Relaxed point defects in MgHg3Te4 (P-43m)

Each is one defect in a periodic cell, named by the atoms that it adds and removes. Nearby atoms may have rearranged, and its site needn't be the most stable one. Unless it was free, the lattice is the bulk crystal's, which may come from another functional.

One interstitial Br atom (BrHg24Mg8Te32), relaxed in r2SCAN+rVV10 with the lattice free:
65
Lattice="-12.9511 0.0028 0.014 -0.0138 -0.0262 13.0092 12.9342 13.2434 12.9687" pbc="T T T"
Hg -6.44 3.299 3.293
Br -0.886 1.321 4.059
Te -8.007 1.588 4.884
Te -3.183 1.45 6.173
Mg -0.41 0.297 6.358
Hg -9.672 3.224 6.435
Hg -3.086 4.195 6.454
Te 1.523 1.625 7.961
Te 4.828 5.038 7.995
Te -1.428 5.264 8.302
Te -4.935 1.39 8.364
Hg 0.108 3.279 9.715
Hg -6.441 3.602 9.682
Hg 3.205 6.606 9.754
Hg -3.333 6.809 9.842
Te -7.957 1.622 11.144
Te -1.55 1.568 11.289
Te -4.774 4.985 11.441
Te 1.643 4.95 11.419
Te 4.896 8.231 11.361
Te -1.506 8.321 11.362
Te 8.025 11.529 11.516
Hg -9.424 3.311 12.818
Hg -3.076 3.203 12.932
Hg 3.316 9.959 12.937
Mg -6.507 0.083 12.984
Mg 0.042 0.066 13.001
Mg -6.453 6.608 12.985
Mg 0.019 6.639 12.973
Hg -3.086 9.935 13.004
Te -11.087 1.633 14.452
Te 1.631 8.305 14.546
Te 8.104 8.295 14.494
Te -4.844 1.682 14.588
Te -8.018 4.973 14.617
Te -1.616 5.021 14.561
Te -1.511 11.625 14.581
Te 4.876 11.667 14.567
Hg 0.492 3.639 15.743
Hg 9.314 12.84 15.915
Hg 6.403 9.852 16.113
Hg 3.206 6.606 16.168
Hg -3.2 6.77 16.18
Hg 0.156 10 16.256
Hg 3.165 13.166 16.286
Te -4.993 5.233 17.792
Te -1.518 8.291 17.839
Te 4.788 8.297 17.813
Te 1.641 4.977 17.9
Te 7.999 11.417 17.891
Te 1.489 11.734 18.009
Hg 3.201 10.004 19.395
Mg 0.064 6.692 19.471
Mg 6.385 6.763 19.489
Hg -3.136 9.887 19.503
Mg 6.489 13.185 19.48
Te 1.69 8.277 21.068
Te 8.056 8.321 21.088
Te -1.518 11.568 21.075
Te 4.849 11.579 21.065
Hg 3.126 13.216 22.608
Hg 0.118 9.93 22.708
Hg 6.422 9.954 22.75
Hg 9.75 12.88 22.861
Te 1.622 11.628 24.397
